Relaxed structures: R-3 CrGeTe3(0001) on P63/mmc MoTe2(0001)

1 cell of CrGeTe3(0001) on 4 of MoTe2(0001), with [11-20] along [11-20]; the film is strained by +3.1% and +3.1% in the plane and −3.5% along its normal. The learned potential PET-MAD placed the film on the substrate, for up to three pairs of terminations. DFT then relaxed up to 6 Å on each side of the interface, with the rest of the substrate held and the rest of the film rigid, and the same atoms of each slab alone.

The interface (8 Cr, 8 Ge, 16 Mo and 56 Te atoms), relaxed in r2SCAN+rVV10:
88
Lattice="7.0916 0 0 -3.5458 6.1415 0 0 0 67.2" pbc="T T F"
Te 1.768 1.024 7.657
Te 5.314 1.024 7.657
Te -0.005 4.094 7.657
Te 3.541 4.094 7.657
Mo -0.007 2.048 9.447
Mo 3.539 2.048 9.447
Mo -1.78 5.119 9.447
Mo 1.766 5.119 9.447
Te 1.767 1.024 11.24
Te 5.313 1.024 11.24
Te -0.006 4.094 11.24
Te 3.54 4.094 11.24
Te 0 2.047 14.718
Te 3.546 2.047 14.718
Te -1.773 5.118 14.718
Te 1.773 5.118 14.718
Mo 1.773 1.024 16.514
Mo 5.319 1.024 16.514
Mo 0 4.094 16.514
Mo 3.546 4.094 16.514
Te 0 2.047 18.309
Te 3.546 2.047 18.309
Te -1.773 5.118 18.309
Te 1.773 5.118 18.309
Te 1.773 1.024 21.838
Te 5.319 1.024 21.838
Te 0 4.094 21.838
Te 3.546 4.094 21.838
Mo 0 2.047 23.633
Mo 3.546 2.047 23.633
Mo -1.773 5.118 23.633
Mo 1.773 5.118 23.633
Te 1.773 1.024 25.429
Te 5.319 1.024 25.429
Te 0 4.094 25.429
Te 3.546 4.094 25.429
Te -0.033 2.006 28.905
Te 3.515 1.989 28.906
Te -1.801 5.068 28.901
Te 1.753 5.071 28.906
Mo 1.732 0.969 30.695
Mo 5.292 0.974 30.702
Mo 3.524 4.037 30.695
Mo -0.025 4.057 30.697
Te -0.032 2.016 32.488
Te 3.503 1.983 32.481
Te -1.803 5.066 32.494
Te 1.762 5.064 32.488
Te 0.375 0.629 36.149
Te 4.243 2.92 36.158
Te 0.327 5.118 36.151
Ge 1.648 2.888 36.607
Cr 5.194 0.841 37.799
Cr -1.898 4.937 37.853
Ge 1.648 2.888 38.99
Te 2.956 0.669 39.488
Te -0.929 2.865 39.487
Te 2.915 5.131 39.488
Te 0.717 0.861 42.858
Te 3.867 3.095 42.858
Te 0.357 4.706 42.858
Ge 5.193 0.84 43.374
Cr 1.647 2.887 44.545
Cr -1.899 4.934 44.503
Ge 5.193 0.84 45.674
Te 2.577 0.819 46.19
Te -0.609 3.116 46.19
Te 2.973 4.727 46.19
Te 0.321 1.048 49.549
Te 3.903 2.659 49.549
Te 0.717 4.955 49.549
Ge -1.899 4.934 50.065
Cr 5.193 0.84 51.236
Cr 1.647 2.887 51.194
Ge -1.899 4.934 52.365
Te 2.937 1.069 52.881
Te -0.572 2.679 52.881
Te 2.577 4.913 52.881
Te 0.357 0.611 56.24
Te 4.263 2.908 56.24
Te 0.321 5.142 56.24
Ge 1.647 2.887 56.756
Cr 5.193 0.84 57.885
Cr -1.899 4.934 57.927
Ge 1.647 2.887 59.056
Te 2.973 0.632 59.572
Te -0.969 2.866 59.572
Te 2.937 5.163 59.572

The strained slab of R-3 CrGeTe3(0001) alone (8 Cr, 8 Ge and 24 Te atoms), relaxed in r2SCAN+rVV10:
40
Lattice="7.0916 0 0 -3.5458 6.1415 0 0 0 38.4" pbc="T T F"
Te 0.364 0.647 7.485
Te 4.23 2.896 7.484
Te 0.349 5.12 7.484
Ge 1.647 2.887 7.971
Cr 5.193 0.84 9.147
Cr -1.898 4.935 9.169
Ge 1.647 2.888 10.349
Te 2.95 0.659 10.828
Te -0.934 2.874 10.828
Te 2.926 5.129 10.827
Te 0.717 0.861 14.188
Te 3.866 3.095 14.188
Te 0.357 4.706 14.188
Ge 5.193 0.84 14.704
Cr -1.899 4.935 15.833
Cr 1.647 2.887 15.876
Ge 5.193 0.84 17.005
Te 2.577 0.819 17.521
Te -0.609 3.116 17.521
Te 2.973 4.727 17.521
Te 0.321 1.048 20.879
Te 3.903 2.659 20.879
Te 0.717 4.955 20.879
Ge -1.899 4.934 21.395
Cr 1.647 2.887 22.524
Cr 5.193 0.84 22.567
Ge -1.899 4.934 23.695
Te 2.937 1.069 24.212
Te -0.573 2.679 24.212
Te 2.577 4.914 24.212
Te 0.357 0.611 27.57
Te 4.263 2.908 27.57
Te 0.321 5.142 27.57
Ge 1.647 2.887 28.086
Cr 5.193 0.84 29.215
Cr -1.899 4.934 29.258
Ge 1.647 2.887 30.386
Te 2.973 0.632 30.903
Te -0.969 2.866 30.903
Te 2.937 5.163 30.903
